Relaxed structures from a DFT study of F2 adsorbed on fluorinated monoclinic HfO2(-111), with 18.3 F per nm²

They can include metastable forms and reference structures, such as a clean host or a free molecule. Learned potentials proposed many of the starting structures, and made any amorphous part.

A slab (F50Hf36O48), relaxed in r2SCAN+rVV10 with the first 48 atoms held:
134
Lattice="11.8704 0 0 -4.9449 11.0328 0 0 0 28" pbc="T T F"
F 9.338 1.95 5.002
F 3.736 5.632 5
F -1.868 9.308 5
F 6.496 1.331 5.55
F 0.893 5.012 5.549
F 7.156 8.689 5.55
F 2.478 2.905 5.79
F 8.741 6.584 5.793
F 3.136 10.257 5.793
F -0.059 2.375 5.91
F 6.208 6.051 5.912
F 0.603 9.726 5.913
F 7.902 3.656 6.112
F 2.297 7.333 6.113
F -3.308 11.009 6.113
F 10.588 0.273 6.436
F 4.982 3.952 6.436
F -0.624 7.63 6.437
O 4.238 0.622 6.831
Hf 9.644 2.478 6.787
O -1.368 4.301 6.831
Hf 4.039 6.155 6.787
O 4.898 7.978 6.832
Hf -1.566 9.832 6.787
Hf 6.326 0.195 7.047
Hf 0.721 3.875 7.045
Hf 6.986 7.552 7.046
Hf 3.796 2.488 7.232
Hf -1.809 6.166 7.234
Hf 4.457 9.844 7.234
F 8.348 0.873 7.5
F 2.743 4.551 7.499
F -2.862 8.229 7.502
Hf 0.484 0.349 7.714
Hf 6.749 4.027 7.713
Hf 1.143 7.705 7.713
F 1.806 2.053 7.871
O 5.873 2.157 7.941
F 8.072 5.729 7.873
O 0.267 5.835 7.941
F 2.467 9.407 7.875
O 6.533 9.512 7.942
O -0.677 2.062 8.205
O 5.588 5.74 8.205
O -0.017 9.419 8.206
O 8.494 3.226 8.455
O 2.889 6.904 8.455
O -2.716 10.583 8.455
O 3.811 2.914 9.17
O -1.794 6.59 9.173
O 4.472 10.269 9.172
O 6.601 0.202 9.479
O 0.996 3.88 9.478
O 7.263 7.558 9.482
O 0.212 0.249 9.816
O 6.476 3.928 9.815
O 0.871 7.606 9.816
Hf 5.504 1.972 10.088
Hf -0.101 5.649 10.089
Hf 6.163 9.327 10.09
O 4.21 0.419 10.266
Hf -0.293 2.311 10.296
O -1.394 4.096 10.27
Hf 5.973 5.988 10.298
O 4.871 7.774 10.269
Hf 0.367 9.666 10.298
O 9.63 1.684 10.534
Hf 8.529 3.47 10.513
O 4.027 5.362 10.536
Hf 2.925 7.148 10.514
O -1.58 9.038 10.536
Hf -2.679 10.826 10.512
Hf 8.342 0.132 10.716
Hf 2.739 3.808 10.715
Hf -2.867 7.483 10.719
O 1.759 1.852 10.985
O 8.026 5.526 10.988
O 2.421 9.207 10.988
O 7.243 1.903 11.332
O 1.64 5.58 11.331
O -3.965 9.257 11.338
O 4.431 2.862 11.638
O -1.175 6.537 11.643
O 5.091 10.221 11.638
O -0.267 2.545 12.352
O 6.004 6.229 12.353
O 0.4 9.917 12.352
O 2.653 0.055 12.604
O 8.918 3.725 12.607
O 3.312 7.405 12.606
F 0.172 0.048 12.94
O 2.366 3.618 12.854
F 6.435 3.724 12.941
O -3.24 7.29 12.857
F 0.83 7.413 12.924
O 3.026 10.978 12.858
Hf 1.49 1.759 13.084
Hf 7.755 5.432 13.089
Hf 2.151 9.114 13.085
F 5.493 1.215 13.32
F -0.108 4.883 13.306
F 6.149 8.574 13.31
Hf 4.442 3.281 13.575
Hf -1.154 6.957 13.578
Hf 5.103 10.64 13.576
Hf -3.691 9.252 13.746
Hf 7.518 1.899 13.767
Hf 1.917 5.576 13.764
O -1.603 8.828 13.932
O 9.605 1.475 13.974
Hf -1.41 3.298 14.034
O 4.008 5.151 13.962
Hf 4.856 6.978 14.037
Hf -0.754 10.653 14.035
F 3.249 1.824 14.382
F -2.35 5.504 14.381
F 3.907 9.186 14.379
F 0.338 2.122 14.692
F 6.603 5.797 14.694
F 0.99 9.469 14.691
F 8.312 3.39 14.908
F 2.725 7.06 14.909
F -2.887 10.726 14.906
F 5.771 2.864 15.016
F 0.22 6.52 14.986
F 6.428 10.227 15.014
F 1.769 4.416 15.249
F 7.991 8.114 15.238
F 7.35 0.751 15.257
F 4.506 0.137 15.826
F -1.091 3.835 15.815
F 5.176 7.509 15.818
F -1.656 7.416 16.75
F -1.215 8.743 16.825

A slab (F50Hf36O48), relaxed in r2SCAN+rVV10 with the first 48 atoms held:
134
Lattice="11.8704 0 0 -4.9449 11.0328 0 0 0 28" pbc="T T F"
F 9.338 1.95 5.002
F 3.736 5.632 5
F -1.868 9.308 5
F 6.496 1.331 5.55
F 0.893 5.012 5.549
F 7.156 8.689 5.55
F 2.478 2.905 5.79
F 8.741 6.584 5.793
F 3.136 10.257 5.793
F -0.059 2.375 5.91
F 6.208 6.051 5.912
F 0.603 9.726 5.913
F 7.902 3.656 6.112
F 2.297 7.333 6.113
F -3.308 11.009 6.113
F 10.588 0.273 6.436
F 4.982 3.952 6.436
F -0.624 7.63 6.437
O 4.238 0.622 6.831
Hf 9.644 2.478 6.787
O -1.368 4.301 6.831
Hf 4.039 6.155 6.787
O 4.898 7.978 6.832
Hf -1.566 9.832 6.787
Hf 6.326 0.195 7.047
Hf 0.721 3.875 7.045
Hf 6.986 7.552 7.046
Hf 3.796 2.488 7.232
Hf -1.809 6.166 7.234
Hf 4.457 9.844 7.234
F 8.348 0.873 7.5
F 2.743 4.551 7.499
F -2.862 8.229 7.502
Hf 0.484 0.349 7.714
Hf 6.749 4.027 7.713
Hf 1.143 7.705 7.713
F 1.806 2.053 7.871
O 5.873 2.157 7.941
F 8.072 5.729 7.873
O 0.267 5.835 7.941
F 2.467 9.407 7.875
O 6.533 9.512 7.942
O -0.677 2.062 8.205
O 5.588 5.74 8.205
O -0.017 9.419 8.206
O 8.494 3.226 8.455
O 2.889 6.904 8.455
O -2.716 10.583 8.455
O 3.811 2.913 9.17
O -1.794 6.592 9.171
O 4.472 10.268 9.175
O 6.604 0.203 9.483
O 0.995 3.879 9.476
O 7.261 7.558 9.48
O 0.211 0.251 9.816
O 6.477 3.927 9.816
O 0.871 7.607 9.815
Hf 5.503 1.972 10.089
Hf -0.102 5.649 10.088
Hf 6.164 9.328 10.093
O 4.211 0.419 10.268
Hf -0.293 2.311 10.297
O -1.395 4.097 10.267
Hf 5.973 5.988 10.297
O 4.871 7.775 10.273
Hf 0.369 9.666 10.298
O 9.631 1.684 10.537
Hf 8.53 3.471 10.512
O 4.026 5.361 10.533
Hf 2.924 7.146 10.513
O -1.578 9.04 10.537
Hf -2.68 10.826 10.514
Hf 8.345 0.129 10.722
Hf 2.737 3.809 10.714
Hf -2.867 7.487 10.716
O 1.76 1.852 10.987
O 8.026 5.529 10.987
O 2.423 9.205 10.989
O 7.245 1.901 11.338
O 1.637 5.579 11.328
O -3.964 9.258 11.332
O 4.43 2.865 11.636
O -1.174 6.539 11.638
O 5.091 10.218 11.65
O -0.261 2.561 12.351
O 6 6.225 12.352
O 0.401 9.91 12.352
O 2.652 0.051 12.606
O 8.913 3.723 12.605
O 3.304 7.391 12.605
F 0.17 0.059 12.927
O 2.367 3.624 12.856
F 6.435 3.73 12.934
O -3.238 7.297 12.856
F 0.828 7.406 12.939
O 3.028 10.972 12.864
Hf 1.492 1.76 13.085
Hf 7.756 5.436 13.086
Hf 2.152 9.109 13.085
F 5.494 1.221 13.312
F -0.108 4.896 13.316
F 6.164 8.562 13.309
Hf 4.442 3.287 13.574
Hf -1.161 6.961 13.574
Hf 5.112 10.639 13.588
Hf 7.523 1.908 13.74
Hf 1.916 5.58 13.763
Hf -3.686 9.255 13.765
O 9.61 1.477 13.956
Hf -1.41 3.302 14.035
O 4.004 5.154 13.973
Hf 4.856 6.979 14.034
O -1.593 8.831 13.96
Hf -0.747 10.658 14.037
F 3.249 1.832 14.379
F -2.353 5.501 14.376
F 3.924 9.161 14.358
F 0.335 2.117 14.691
F 6.604 5.803 14.691
F 1.004 9.481 14.692
F 8.315 3.385 14.903
F 2.709 7.067 14.911
F -2.876 10.738 14.911
F 5.769 2.876 15.011
F 0.168 6.544 15.014
F 6.489 10.2 14.989
F 7.335 0.773 15.243
F 1.75 4.431 15.253
F 8.041 8.097 15.252
F 4.519 0.155 15.818
F -1.095 3.821 15.82
F 5.176 7.511 15.817
F 4.258 10.917 16.543
F 5.167 10.256 17.382

A slab (F50Hf36O48), relaxed in r2SCAN+rVV10 with the first 48 atoms held:
134
Lattice="11.8704 0 0 -4.9449 11.0328 0 0 0 28" pbc="T T F"
F 9.338 1.95 5.002
F 3.736 5.632 5
F -1.868 9.308 5
F 6.496 1.331 5.55
F 0.893 5.012 5.549
F 7.156 8.689 5.55
F 2.478 2.905 5.79
F 8.741 6.584 5.793
F 3.136 10.257 5.793
F -0.059 2.375 5.91
F 6.208 6.051 5.912
F 0.603 9.726 5.913
F 7.902 3.656 6.112
F 2.297 7.333 6.113
F -3.308 11.009 6.113
F 10.588 0.273 6.436
F 4.982 3.952 6.436
F -0.624 7.63 6.437
O 4.238 0.622 6.831
Hf 9.644 2.478 6.787
O -1.368 4.301 6.831
Hf 4.039 6.155 6.787
O 4.898 7.978 6.832
Hf -1.566 9.832 6.787
Hf 6.326 0.195 7.047
Hf 0.721 3.875 7.045
Hf 6.986 7.552 7.046
Hf 3.796 2.488 7.232
Hf -1.809 6.166 7.234
Hf 4.457 9.844 7.234
F 8.348 0.873 7.5
F 2.743 4.551 7.499
F -2.862 8.229 7.502
Hf 0.484 0.349 7.714
Hf 6.749 4.027 7.713
Hf 1.143 7.705 7.713
F 1.806 2.053 7.871
O 5.873 2.157 7.941
F 8.072 5.729 7.873
O 0.267 5.835 7.941
F 2.467 9.407 7.875
O 6.533 9.512 7.942
O -0.677 2.062 8.205
O 5.588 5.74 8.205
O -0.017 9.419 8.206
O 8.494 3.226 8.455
O 2.889 6.904 8.455
O -2.716 10.583 8.455
O 3.81 2.913 9.171
O -1.794 6.592 9.171
O 4.472 10.268 9.173
O 6.602 0.202 9.481
O 0.996 3.88 9.478
O 7.261 7.557 9.479
O 0.211 0.251 9.816
O 6.477 3.927 9.815
O 0.871 7.606 9.815
Hf 5.503 1.972 10.089
Hf -0.102 5.65 10.089
Hf 6.164 9.326 10.09
O 4.211 0.419 10.27
Hf -0.293 2.311 10.297
O -1.395 4.097 10.265
Hf 5.972 5.988 10.296
O 4.871 7.774 10.27
Hf 0.368 9.666 10.299
O 9.631 1.683 10.537
Hf 8.531 3.47 10.512
O 4.025 5.361 10.534
Hf 2.924 7.147 10.513
O -1.579 9.039 10.536
Hf -2.68 10.825 10.514
Hf 8.343 0.129 10.718
Hf 2.737 3.809 10.715
Hf -2.867 7.486 10.716
O 1.76 1.852 10.988
O 8.024 5.53 10.985
O 2.42 9.204 10.988
O 7.245 1.902 11.336
O 1.638 5.58 11.332
O -3.966 9.257 11.332
O 4.431 2.866 11.637
O -1.174 6.539 11.639
O 5.09 10.215 11.643
O -0.26 2.561 12.351
O 5.998 6.222 12.352
O 0.399 9.906 12.354
O 2.652 0.051 12.606
O 8.919 3.733 12.604
O 3.312 7.402 12.607
F 0.169 0.057 12.926
O 2.366 3.622 12.857
F 6.438 3.725 12.94
O -3.239 7.296 12.855
F 0.83 7.402 12.942
O 3.024 10.968 12.857
Hf 1.49 1.759 13.086
Hf 7.755 5.436 13.084
Hf 2.15 9.109 13.089
F 5.489 1.218 13.31
F -0.112 4.893 13.32
F 6.157 8.561 13.306
Hf 4.444 3.284 13.575
Hf -1.163 6.959 13.576
Hf 5.11 10.634 13.577
Hf 7.519 1.896 13.749
Hf 1.913 5.576 13.766
Hf -3.69 9.253 13.765
O 9.608 1.473 13.932
Hf -1.413 3.298 14.035
O 4.001 5.152 13.974
Hf 4.855 6.975 14.034
O -1.598 8.829 13.963
Hf -0.75 10.655 14.036
F 3.247 1.831 14.379
F -2.357 5.503 14.382
F 3.914 9.182 14.382
F 0.33 2.115 14.691
F 6.603 5.799 14.691
F 0.997 9.474 14.694
F 8.324 3.371 14.906
F 2.708 7.066 14.909
F -2.883 10.738 14.909
F 5.769 2.869 15.013
F 0.166 6.542 15.016
F 6.48 10.197 14.988
F 7.333 0.756 15.24
F 1.745 4.428 15.256
F 8.033 8.094 15.251
F 4.514 0.153 15.818
F -1.096 3.822 15.824
F 5.175 7.513 15.815
F 9.58 0.133 16.785
F 10.011 1.466 16.815

A slab (F50Hf36O48), relaxed in r2SCAN+rVV10 with the first 48 atoms held:
134
Lattice="11.8704 0 0 -4.9449 11.0328 0 0 0 28" pbc="T T F"
F 9.338 1.95 5.002
F 3.736 5.632 5
F -1.868 9.308 5
F 6.496 1.331 5.55
F 0.893 5.012 5.549
F 7.156 8.689 5.55
F 2.478 2.905 5.79
F 8.741 6.584 5.793
F 3.136 10.257 5.793
F -0.059 2.375 5.91
F 6.208 6.051 5.912
F 0.603 9.726 5.913
F 7.902 3.656 6.112
F 2.297 7.333 6.113
F -3.308 11.009 6.113
F 10.588 0.273 6.436
F 4.982 3.952 6.436
F -0.624 7.63 6.437
O 4.238 0.622 6.831
Hf 9.644 2.478 6.787
O -1.368 4.301 6.831
Hf 4.039 6.155 6.787
O 4.898 7.978 6.832
Hf -1.566 9.832 6.787
Hf 6.326 0.195 7.047
Hf 0.721 3.875 7.045
Hf 6.986 7.552 7.046
Hf 3.796 2.488 7.232
Hf -1.809 6.166 7.234
Hf 4.457 9.844 7.234
F 8.348 0.873 7.5
F 2.743 4.551 7.499
F -2.862 8.229 7.502
Hf 0.484 0.349 7.714
Hf 6.749 4.027 7.713
Hf 1.143 7.705 7.713
F 1.806 2.053 7.871
O 5.873 2.157 7.941
F 8.072 5.729 7.873
O 0.267 5.835 7.941
F 2.467 9.407 7.875
O 6.533 9.512 7.942
O -0.677 2.062 8.205
O 5.588 5.74 8.205
O -0.017 9.419 8.206
O 8.494 3.226 8.455
O 2.889 6.904 8.455
O -2.716 10.583 8.455
O 3.811 2.913 9.17
O -1.794 6.592 9.171
O 4.472 10.268 9.175
O 6.604 0.203 9.483
O 0.995 3.879 9.476
O 7.261 7.558 9.48
O 0.211 0.251 9.816
O 6.477 3.927 9.816
O 0.871 7.607 9.815
Hf 5.503 1.972 10.089
Hf -0.102 5.649 10.088
Hf 6.164 9.327 10.093
O 4.211 0.419 10.267
Hf -0.292 2.311 10.297
O -1.395 4.097 10.267
Hf 5.973 5.988 10.297
O 4.871 7.774 10.272
Hf 0.369 9.667 10.298
O 9.631 1.684 10.537
Hf 8.53 3.471 10.511
O 4.026 5.361 10.533
Hf 2.924 7.146 10.512
O -1.578 9.04 10.537
Hf -2.68 10.826 10.514
Hf 8.345 0.128 10.721
Hf 2.737 3.808 10.714
Hf -2.867 7.486 10.716
O 1.76 1.852 10.986
O 8.026 5.528 10.987
O 2.423 9.204 10.989
O 7.245 1.901 11.338
O 1.637 5.579 11.329
O -3.964 9.258 11.332
O 4.43 2.864 11.636
O -1.174 6.539 11.637
O 5.092 10.218 11.649
O -0.26 2.561 12.351
O 6.001 6.226 12.352
O 0.402 9.911 12.352
O 2.652 0.052 12.606
O 8.912 3.722 12.605
O 3.304 7.391 12.605
F 0.17 0.059 12.927
O 2.367 3.624 12.855
F 6.434 3.73 12.934
O -3.237 7.296 12.856
F 0.828 7.407 12.938
O 3.028 10.973 12.863
Hf 1.492 1.76 13.085
Hf 7.755 5.436 13.086
Hf 2.152 9.11 13.085
F 5.494 1.222 13.312
F -0.108 4.896 13.316
F 6.164 8.562 13.308
Hf 4.442 3.287 13.574
Hf -1.161 6.961 13.574
Hf 5.112 10.639 13.587
Hf 7.524 1.909 13.739
Hf 1.917 5.581 13.761
Hf -3.686 9.255 13.764
O 9.61 1.477 13.955
Hf -1.41 3.302 14.035
O 4.004 5.154 13.972
Hf 4.856 6.979 14.034
O -1.594 8.832 13.959
Hf -0.747 10.659 14.036
F 3.248 1.831 14.379
F -2.353 5.5 14.376
F 3.924 9.161 14.358
F 0.335 2.117 14.691
F 6.604 5.804 14.691
F 1.004 9.481 14.692
F 8.316 3.384 14.904
F 2.709 7.067 14.911
F -2.877 10.738 14.91
F 5.769 2.877 15.011
F 0.168 6.545 15.014
F 6.487 10.2 14.989
F 7.336 0.772 15.241
F 1.75 4.432 15.252
F 8.041 8.098 15.252
F 4.518 0.155 15.818
F -1.096 3.821 15.821
F 5.177 7.511 15.817
F 4.252 10.921 16.546
F 5.177 10.286 17.389

A slab (F50Hf36O48), relaxed in r2SCAN+rVV10 with the first 48 atoms held:
134
Lattice="11.8704 0 0 -4.9449 11.0328 0 0 0 28" pbc="T T F"
F 9.338 1.95 5.002
F 3.736 5.632 5
F -1.868 9.308 5
F 6.496 1.331 5.55
F 0.893 5.012 5.549
F 7.156 8.689 5.55
F 2.478 2.905 5.79
F 8.741 6.584 5.793
F 3.136 10.257 5.793
F -0.059 2.375 5.91
F 6.208 6.051 5.912
F 0.603 9.726 5.913
F 7.902 3.656 6.112
F 2.297 7.333 6.113
F -3.308 11.009 6.113
F 10.588 0.273 6.436
F 4.982 3.952 6.436
F -0.624 7.63 6.437
O 4.238 0.622 6.831
Hf 9.644 2.478 6.787
O -1.368 4.301 6.831
Hf 4.039 6.155 6.787
O 4.898 7.978 6.832
Hf -1.566 9.832 6.787
Hf 6.326 0.195 7.047
Hf 0.721 3.875 7.045
Hf 6.986 7.552 7.046
Hf 3.796 2.488 7.232
Hf -1.809 6.166 7.234
Hf 4.457 9.844 7.234
F 8.348 0.873 7.5
F 2.743 4.551 7.499
F -2.862 8.229 7.502
Hf 0.484 0.349 7.714
Hf 6.749 4.027 7.713
Hf 1.143 7.705 7.713
F 1.806 2.053 7.871
O 5.873 2.157 7.941
F 8.072 5.729 7.873
O 0.267 5.835 7.941
F 2.467 9.407 7.875
O 6.533 9.512 7.942
O -0.677 2.062 8.205
O 5.588 5.74 8.205
O -0.017 9.419 8.206
O 8.494 3.226 8.455
O 2.889 6.904 8.455
O -2.716 10.583 8.455
O 3.796 2.913 9.175
O -1.801 6.586 9.19
O 4.463 10.267 9.184
O 6.596 0.166 9.465
O 1.01 3.897 9.462
O 7.25 7.531 9.478
O 0.236 0.264 9.78
O 6.468 3.949 9.817
O 0.873 7.599 9.829
Hf 5.529 1.955 10.074
Hf -0.112 5.654 10.112
Hf 6.157 9.329 10.088
O 4.209 0.411 10.247
Hf -0.297 2.31 10.164
Hf 5.959 5.99 10.292
O 4.85 7.776 10.255
Hf 0.385 9.68 10.29
O 9.641 1.695 10.419
O -1.362 4.082 10.375
O 3.989 5.361 10.546
Hf 2.916 7.159 10.533
Hf -2.671 10.803 10.501
Hf 8.512 3.439 10.565
O -1.549 9.029 10.573
Hf 2.743 3.792 10.724
Hf -2.889 7.494 10.738
Hf 8.376 0.153 10.79
O 1.718 1.869 11.044
O 8.004 5.544 11.019
O 2.385 9.229 11.026
O 7.263 1.901 11.168
O -3.937 9.265 11.228
O 1.592 5.551 11.407
O 4.434 2.81 11.666
O -1.212 6.511 11.685
O 5.213 10.235 11.664
O -0.337 2.005 12.215
O 5.933 6.233 12.344
O 0.424 10.046 12.404
O 2.806 0.12 12.62
O 3.314 7.474 12.585
O 8.893 3.811 12.735
O 10.379 1.62 12.923
O 2.324 3.561 12.878
O 3.198 10.898 12.925
O 8.59 7.311 12.971
F 0.757 7.41 13.009
Hf 1.545 1.677 13.123
Hf 7.667 5.415 13.089
Hf 2.205 9.158 13.132
F 6.339 3.793 13.208
F -4.578 10.891 13.164
F -0.313 4.609 13.44
F 6.212 8.537 13.412
Hf 4.412 3.294 13.58
Hf -1.235 6.86 13.613
Hf 5.171 10.662 13.632
F 5.614 1.355 13.805
Hf 1.796 5.496 13.793
O 3.903 5.17 13.9
Hf 4.778 6.981 14.038
O -1.568 8.779 14.034
Hf -0.709 10.621 13.99
Hf -3.703 9.09 14.136
Hf 10.06 3.151 14.344
F 3.993 9.1 14.418
F 3.228 1.814 14.46
F 9.364 5.473 14.542
F 0.262 2.265 14.591
F 6.59 5.929 14.721
F 0.942 9.457 14.731
F 2.583 7.056 14.848
F 9.746 1.156 15.042
F 0.11 6.361 15.025
F -2.729 10.67 15.039
F 7.991 2.88 15.133
F 6.496 10.055 15.171
F 1.767 4.367 15.308
F 5.233 3.189 15.508
F 8.167 7.983 15.639
F 7.587 0.055 15.722
F 4.859 0.412 15.891
Hf 6.549 1.628 15.901
F 4.98 7.323 15.894
F -1.443 3.701 16.111
F 6.645 1.964 17.728
